Relaxed structures: R-3m SrSn2As2(0001) on I41/a CaZnF4(112)

6 cells of SrSn2As2(0001) on 2 of CaZnF4(112), with [10-10] along [1-10]; the film is strained by +4.0% and +1.1% in the plane and −2.6% along its normal. The learned potential PET-MAD placed the film on the substrate, for up to three pairs of terminations. DFT then relaxed up to 6 Å on each side of the interface, with the rest of the substrate held and the rest of the film rigid, and the same atoms of each slab alone.

The interface (24 As, 24 Ca, 96 F, 24 Sn, 12 Sr and 24 Zn atoms), relaxed in r2SCAN+rVV10:
204
Lattice="0 7.4097 0 -13.1973 0 0 0 0 50.4" pbc="T T F"
F -8.842 2.463 7.615
F -2.244 2.463 7.615
F -8.806 5.483 8.068
F -2.207 5.483 8.068
F -12.595 4.019 8.374
F -5.997 4.019 8.374
F -12.656 7.206 8.386
F -6.058 7.206 8.386
Ca -10.186 3.796 8.731
Ca -3.587 3.796 8.731
Ca -7.103 1.92 8.792
Ca -0.504 1.92 8.792
Zn -7.075 5.577 8.803
Zn -0.477 5.577 8.803
F -11.32 1.848 9.089
F -4.721 1.848 9.089
Zn -10.657 0.089 9.278
Zn -4.059 0.089 9.278
F -8.764 0.435 9.633
F -2.166 0.435 9.633
F -10.899 5.695 9.783
F -4.3 5.695 9.783
F -8.281 3.531 10.035
F -1.682 3.531 10.035
F -6.97 5.888 10.742
F -0.371 5.888 10.742
F -6.72 1.526 11.049
F -0.121 1.526 11.049
F -10.787 3.479 11.225
F -4.189 3.479 11.225
F -10.711 0.287 11.488
F -4.112 0.287 11.488
Ca -8.297 0.019 11.873
Ca -1.698 0.019 11.873
Zn -11.686 1.948 11.933
Zn -5.087 1.948 11.933
Zn -8.403 3.728 11.935
Zn -1.804 3.728 11.935
Ca -11.634 5.532 11.943
Ca -5.036 5.532 11.943
F -9.288 5.397 12.303
F -2.69 5.397 12.303
F -8.918 2.055 12.741
F -2.32 2.055 12.741
F -13.183 3.922 12.675
F -6.584 3.922 12.675
F -12.927 7.131 13.085
F -6.329 7.131 13.085
F -11.531 2.131 13.836
F -4.933 2.131 13.836
F -11.28 5.279 14.206
F -4.681 5.279 14.206
F -8.87 7.186 14.202
F -2.271 7.186 14.202
F -8.557 3.929 14.663
F -1.958 3.929 14.663
Zn -12.839 0 14.993
Zn -6.24 0 14.993
Ca -9.54 1.852 14.993
Ca -2.941 1.852 14.993
Ca -12.839 3.705 14.993
Ca -6.24 3.705 14.993
Zn -9.54 5.557 14.993
Zn -2.941 5.557 14.993
F -7.223 1.629 15.323
F -0.624 1.629 15.323
F -11.098 0.278 15.78
F -4.5 0.278 15.78
F -6.91 5.781 15.784
F -0.311 5.781 15.784
F -10.847 3.426 16.151
F -4.248 3.426 16.151
F -9.451 5.835 16.901
F -2.853 5.835 16.901
F -9.2 1.574 17.272
F -2.601 1.574 17.272
F -6.79 3.481 17.268
F -0.191 3.481 17.268
F -13.076 0.224 17.729
F -6.477 0.224 17.729
Ca -10.759 0 18.059
Ca -4.16 0 18.059
Zn -7.46 1.852 18.059
Zn -0.861 1.852 18.059
Zn -10.759 3.705 18.059
Zn -4.16 3.705 18.059
Ca -7.46 5.557 18.059
Ca -0.861 5.557 18.059
F -11.741 5.333 18.389
F -5.143 5.333 18.389
F -11.429 2.076 18.85
F -4.83 2.076 18.85
F -9.018 3.983 18.846
F -2.42 3.983 18.846
F -8.767 7.131 19.216
F -2.168 7.131 19.216
F -7.371 2.131 19.967
F -0.773 2.131 19.967
F -0.526 5.237 20.327
F -7.12 5.339 20.332
F -11.291 7.188 20.33
F -4.746 7.168 20.358
F -10.963 3.925 20.796
F -4.383 3.919 20.784
Zn -8.646 0.069 21.09
Ca -12.002 1.835 21.087
Ca -8.636 3.774 21.116
Zn -11.981 5.543 21.073
Zn -5.37 5.52 21.129
Zn -2.149 7.385 21.12
Ca -5.35 1.848 21.173
Ca -2.074 3.671 21.161
F -3.065 1.631 21.328
F -9.624 1.684 21.556
F -0.394 0.221 21.858
F -2.809 5.766 21.936
F -6.984 0.356 22.004
F -9.317 5.892 21.953
F -0.065 3.349 22.279
F -6.631 3.461 22.254
F -11.916 5.725 22.974
F -5.396 5.725 23.053
F -11.607 1.282 23.265
F -4.878 1.4 23.407
F -2.597 3.38 23.448
F -9.116 3.638 23.356
Zn -9.988 2.058 23.932
F -2.393 0.218 24.012
Ca -0.053 7.375 24.097
Ca -6.605 0.154 24.249
F -9.056 0.407 24.178
Zn -13.194 3.671 24.194
Zn -6.504 3.939 24.154
Ca -3.373 5.55 24.169
Ca -9.968 5.644 24.182
F -1.014 5.314 24.382
Zn -3.338 1.911 24.539
F -7.615 5.492 24.602
F -11.284 3.542 24.712
F -0.641 2.037 24.941
F -7.184 2.294 24.853
F -4.668 3.752 24.884
F -11.527 6.696 25.394
F -4.847 6.791 25.441
Sn -3.388 1.192 27.338
Sn -12.108 1.02 27.409
Sn -5.67 4.818 27.384
Sn -7.771 0.984 27.508
Sn -1.083 4.695 27.457
Sn -9.906 4.756 27.539
As -3.357 6.087 28.604
As -9.922 2.266 28.836
As -5.541 2.265 28.756
As -1.218 2.277 28.819
As -12.134 5.966 28.831
As -7.78 5.973 28.961
Sr -12.167 3.479 30.737
Sr -3.372 3.523 30.704
Sr -5.542 7.201 30.735
Sr -1.168 7.194 30.723
Sr -7.74 3.471 30.76
Sr -9.967 7.198 30.776
As -12.157 1.002 32.679
As -7.758 1.002 32.679
As -3.359 1.002 32.679
As -9.958 4.707 32.679
As -5.559 4.707 32.679
As -1.16 4.707 32.679
Sn -9.959 2.242 33.993
Sn -5.56 2.242 33.993
Sn -1.161 2.242 33.993
Sn -12.158 5.946 33.993
Sn -7.759 5.946 33.993
Sn -3.36 5.946 33.993
Sn -12.157 3.455 36.166
Sn -7.758 3.455 36.166
Sn -3.359 3.455 36.166
Sn -9.957 7.16 36.166
Sn -5.558 7.16 36.166
Sn -1.159 7.16 36.166
As -12.157 0.989 37.48
As -7.758 0.989 37.48
As -3.359 0.989 37.48
As -9.958 4.694 37.48
As -5.559 4.694 37.48
As -1.159 4.694 37.48
Sr -9.958 2.207 39.404
Sr -5.559 2.207 39.404
Sr -1.16 2.207 39.404
Sr -12.158 5.912 39.404
Sr -7.759 5.912 39.404
Sr -3.359 5.912 39.404
As -12.158 3.432 41.3
As -7.759 3.432 41.3
As -3.36 3.432 41.3
As -9.958 7.136 41.3
As -5.559 7.136 41.3
As -1.16 7.136 41.3
Sn -12.159 0.958 42.648
Sn -7.76 0.958 42.648
Sn -3.361 0.958 42.648
Sn -9.96 4.663 42.648
Sn -5.561 4.663 42.648
Sn -1.162 4.663 42.648

The strained slab of R-3m SrSn2As2(0001) alone (24 As, 24 Sn and 12 Sr atoms), relaxed in r2SCAN+rVV10:
60
Lattice="0 7.4097 0 -13.1973 0 0 0 0 28.8" pbc="T T F"
Sn -12.084 0.802 6.768
Sn -7.685 0.802 6.768
Sn -3.285 0.802 6.768
Sn -9.884 4.507 6.768
Sn -5.485 4.508 6.768
Sn -1.086 4.507 6.768
As -9.884 2.032 8.131
As -5.485 2.032 8.131
As -1.086 2.032 8.131
As -12.084 5.737 8.131
As -7.685 5.737 8.131
As -3.286 5.737 8.131
Sr -12.084 3.252 10.056
Sr -7.685 3.251 10.056
Sr -3.286 3.251 10.056
Sr -9.884 6.956 10.056
Sr -5.485 6.956 10.056
Sr -1.086 6.956 10.056
As -12.084 0.768 12
As -7.684 0.768 12
As -3.285 0.768 12
As -9.884 4.473 12
As -5.485 4.473 12
As -1.086 4.473 12
Sn -9.885 2.008 13.314
Sn -5.486 2.008 13.314
Sn -1.087 2.008 13.314
Sn -12.084 5.713 13.314
Sn -7.685 5.713 13.314
Sn -3.286 5.713 13.314
Sn -12.083 3.221 15.487
Sn -7.684 3.221 15.487
Sn -3.285 3.221 15.487
Sn -9.884 6.926 15.487
Sn -5.485 6.926 15.487
Sn -1.085 6.926 15.487
As -12.084 0.756 16.801
As -7.684 0.756 16.801
As -3.285 0.756 16.801
As -9.884 4.46 16.801
As -5.485 4.46 16.801
As -1.086 4.46 16.801
Sr -9.884 1.973 18.725
Sr -5.485 1.973 18.725
Sr -1.086 1.973 18.725
Sr -12.084 5.678 18.725
Sr -7.685 5.678 18.725
Sr -3.286 5.678 18.725
As -12.084 3.198 20.621
As -7.685 3.198 20.621
As -3.286 3.198 20.621
As -9.885 6.902 20.621
As -5.486 6.902 20.621
As -1.087 6.902 20.621
Sn -12.086 0.724 21.969
Sn -7.687 0.724 21.969
Sn -3.288 0.724 21.969
Sn -9.886 4.429 21.969
Sn -5.487 4.429 21.969
Sn -1.088 4.429 21.969
